Relaxed point defects in TiO (P-62m)

Each is one defect in a periodic cell, named by the atoms that it adds and removes. Nearby atoms may have rearranged, and its site needn't be the most stable one. Unless it was free, the lattice is the bulk crystal's, which may come from another functional.

One interstitial He atom (HeO9Ti9, net moment 1.7 μB), relaxed in r2SCAN with the lattice free:
19
Lattice="7.5695 4.3082 0.0063 -7.5695 -12.9245 -0.0063 -12.6182 -21.5408 -2.9249" pbc="T T T"
O -13.078 -25.889 -2.857
O -18.643 -31.856 -2.844
Ti -15.013 -25.889 -2.8
O -11.073 -24.231 -2.838
Ti -10.052 -20.144 -1.483
Ti -7.509 -18.694 -1.469
Ti -7.509 -15.851 -1.469
Ti -2.482 -10.093 -1.477
Ti -5.187 -14.555 -1.445
He -3.6 -12.964 -1.439
Ti -5.187 -11.374 -1.445
Ti -4.918 -8.656 -0.102
O -0.974 -6.971 -0.077
O -0.974 -1.725 -0.077
Ti -7.504 -12.964 -0.027
O -2.976 -8.656 -0.029
O -3.468 -6.03 -0.008
O 2.055 -0.04 -0.047
O 4.102 1.641 -0.001
